Relaxed point defects in Sr4Ti3O10 (I4/mmm)

Each is one defect in a periodic cell, named by the atoms that it adds and removes. Nearby atoms may have rearranged, and its site needn't be the most stable one. Unless it was free, the lattice is the bulk crystal's, which may come from another functional.

One interstitial As atom (AsO50Sr20Ti15, net moment 1 μB), relaxed in r2SCAN with the lattice free:
86
Lattice="7.8276 3.9254 0.0247 3.9134 -7.8499 0.0049 17.5725 -5.8974 -14.2793" pbc="T T T"
O 21.484 -11.809 -14.237
Ti 21.478 -9.78 -14.206
Sr 19.515 -11.786 -12.372
O 21.485 -9.754 -12.354
Sr 23.432 -7.821 -12.357
O 17.528 -5.988 -12.388
O 21.525 -5.952 -12.382
O 25.381 -5.85 -12.371
Sr 19.544 -3.916 -12.359
Sr 23.425 -3.928 -12.418
O 21.496 -2.024 -12.378
Sr 19.488 -7.849 -12.345
O 17.559 -11.808 -10.564
O 19.516 -5.919 -10.508
O 17.585 -3.911 -10.523
O 15.6 -9.87 -10.39
O 19.53 -9.859 -10.412
O 21.444 -7.882 -10.365
O 15.619 -5.875 -10.399
Ti 13.599 -5.849 -10.386
O 21.42 -3.948 -10.418
O 19.507 -1.945 -10.4
Ti 17.585 -9.863 -10.329
O 17.595 -7.886 -10.314
Ti 21.413 -5.946 -10.326
Ti 17.586 -5.826 -10.343
Ti 17.539 -1.96 -10.286
Sr 15.551 -7.869 -8.964
Sr 11.676 -3.907 -8.558
O 13.588 -5.786 -8.464
O 17.713 -5.639 -8.483
Sr 15.626 -3.988 -8.538
Sr 19.578 -3.897 -8.523
O 13.738 -2.263 -8.474
Sr 19.354 -7.854 -8.45
O 21.346 -5.969 -8.427
O 17.567 -2.03 -8.384
O 17.068 -7.829 -7.031
As 15.498 -7.837 -6.231
O 11.699 -7.827 -5.978
O 11.685 -3.953 -5.987
O 15.664 -3.978 -5.942
O 15.808 -0.078 -5.915
Sr 9.785 -5.89 -5.768
Sr 17.691 -5.752 -5.771
Sr 13.503 -5.711 -5.804
Sr 9.644 -2.146 -5.804
Sr 13.818 -2.052 -5.781
Ti 11.777 -7.805 -3.981
O 7.827 -5.912 -3.969
O 13.7 -3.951 -3.979
Ti 7.801 -3.929 -3.978
O 7.828 -1.988 -4.008
O 11.749 -1.969 -3.983
O 9.825 0.004 -4.032
O 13.694 -0.025 -3.957
O 9.793 -7.848 -3.942
O 11.743 -5.899 -3.944
O 9.795 -3.942 -3.893
Ti 15.666 -3.923 -3.934
Ti 11.713 -3.847 -3.938
O 11.782 1.945 -3.81
Ti 11.761 0.056 -3.72
O 7.797 -7.825 -2.008
Sr 9.783 -5.869 -1.969
O 7.802 -3.936 -2.006
O 11.784 -3.886 -1.996
O 7.885 -0.051 -2.031
Sr 5.898 -5.901 -1.932
Sr 9.751 -1.972 -1.929
Sr 5.924 -1.894 -1.94
O 11.727 -0.131 -1.908
Sr 9.745 2.032 -1.928
O 9.781 -3.942 -0.068
O 3.92 -1.982 -0.108
O 5.88 -0.017 -0.083
O 7.823 1.945 -0.096
Ti 3.9 -7.807 0.001
O 7.831 -5.912 -0.036
O 5.869 -3.946 -0.028
Ti 7.809 -3.9 -0.014
O 7.828 -1.981 -0.02
O 1.958 -0.021 -0.026
Ti 3.908 0.018 -0.014
Ti 7.836 0.042 0
O 9.786 -0.014 -0.001
